Relaxed structures from a DFT study of Os on Sn's site in SnO2 (P42/mnm)

They can include metastable forms, forms that only their symmetry keeps from distorting, and reference structures, such as a clean host or a free molecule. Many lattices were held, and may come from another functional. Learned potentials proposed many of the starting structures, and made any amorphous part.

A supercell with the defect (80 O, 1 Os and 39 Sn atoms, charge +2), relaxed in r2SCAN:
120
Lattice="9.5191 -4.7596 -6.4013 -4.7596 -9.5191 6.4013 -9.5191 4.7596 -6.4013" pbc="T T T"
O 0.885 -0.88 -11.281
O 1.44 -3.267 -9.614
O -1.449 -1.459 -9.613
Sn 0 0 -9.578
O -3.273 1.428 -9.617
O -3.854 -5.731 -7.984
O -0.934 -3.85 -7.998
O 3.843 -3.836 -8.012
Sn -2.378 -2.384 -7.989
Sn 2.387 -2.376 -8.001
O -3.825 -0.931 -8.004
O 0.927 -0.924 -8.002
O -5.667 0.924 -8.005
O -3.438 -8.197 -6.401
O -1.5 -6.255 -6.401
O 3.308 -6.217 -6.401
Sn -4.771 -4.756 -6.401
Sn 0.003 -4.762 -6.401
Sn 4.746 -4.757 -6.401
O -3.305 -3.319 -6.402
O 1.461 -3.306 -6.401
O 6.218 -3.317 -6.401
O -6.21 -1.461 -6.401
O -1.447 -1.46 -6.402
Sn -4.753 -0.012 -6.401
Sn 0 0 -6.401
O -8.062 1.468 -6.401
O -3.306 1.452 -6.401
O -5.643 -8.637 -4.88
O -0.963 -8.601 -4.818
O 3.85 -8.589 -4.802
Sn 7.113 -7.17 -4.758
Sn -7.162 -7.128 -4.811
Sn -2.354 -7.11 -4.758
Sn 2.38 -7.139 -4.801
O -3.854 -5.731 -4.818
O 0.91 -5.69 -4.801
O 5.723 -5.679 -4.818
O -5.691 -3.851 -4.797
O -0.934 -3.85 -4.805
O 3.843 -3.836 -4.791
Sn -7.139 -2.38 -4.799
Sn -2.378 -2.384 -4.814
Sn 2.387 -2.376 -4.802
O -8.589 -0.908 -4.797
O -3.825 -0.931 -4.798
O 0.926 -0.924 -4.8
O -5.668 0.924 -4.798
Sn -7.116 2.368 -4.811
O -1.485 -10.948 -3.216
Sn -0.01 -9.509 -3.2
Sn 4.749 -9.537 -3.197
O -3.31 -8.06 -3.211
O 1.448 -8.06 -3.204
O 6.213 -8.087 -3.174
O -6.2 -6.252 -3.213
O -1.454 -6.191 -3.175
O 3.312 -6.219 -3.204
Sn -4.771 -4.777 -3.204
Sn 4.77 -4.77 -3.2
Sn -9.529 -4.75 -3.201
Sn 0.01 -4.742 -3.197
O -8.071 -3.301 -3.197
O -3.307 -3.328 -3.228
O 1.44 -3.267 -3.188
O -6.207 -1.459 -3.197
O -1.449 -1.459 -3.19
O -10.973 -1.432 -3.226
Sn -9.509 0.017 -3.204
Sn -4.749 -0.01 -3.201
Sn 0 0 -3.224
O -3.273 1.428 -3.185
Sn 2.357 -11.887 -1.59
O 0.908 -10.443 -1.603
O -5.686 -8.596 -1.601
O -0.935 -8.588 -1.603
O 3.829 -8.611 -1.604
Sn -7.146 -7.144 -1.599
Sn -2.381 -7.134 -1.587
Sn 2.38 -7.139 -1.602
O -8.602 -5.683 -1.61
O -3.825 -5.669 -1.596
O 0.93 -5.668 -1.604
O -10.482 -3.841 -1.584
O -5.669 -3.829 -1.6
O -0.906 -3.788 -1.583
Sn -11.873 -2.351 -1.643
Sn -7.139 -2.38 -1.601
Sn -2.407 -2.41 -1.644
Sn 2.403 -2.391 -1.59
O -8.609 -0.93 -1.6
O -3.796 -0.919 -1.583
O 0.885 -0.881 -1.521
O -1.453 -10.972 0
O 3.302 -10.986 0
Sn -0.007 -9.508 0
O -3.312 -8.058 0
O 1.451 -8.058 0
O -10.977 -6.203 0
O -6.22 -6.214 0
O -1.454 -6.199 0
Sn -9.505 -4.763 0
Sn -4.763 -4.758 0
Sn 0.011 -4.763 0
O -8.067 -3.302 0
O -3.26 -3.265 0
O -1.32 -1.321 0.001
Os 0 -0.001 0
O 0.908 -10.443 1.603
O -5.686 -8.596 1.601
O -0.935 -8.588 1.603
Sn -7.147 -7.144 1.6
Sn -2.381 -7.134 1.588
O -8.602 -5.683 1.611
O -3.825 -5.669 1.597
O -0.906 -3.789 1.583
O -1.486 -10.948 3.216
O -3.311 -8.06 3.211
O -6.199 -6.253 3.213
O -5.643 -8.638 4.881
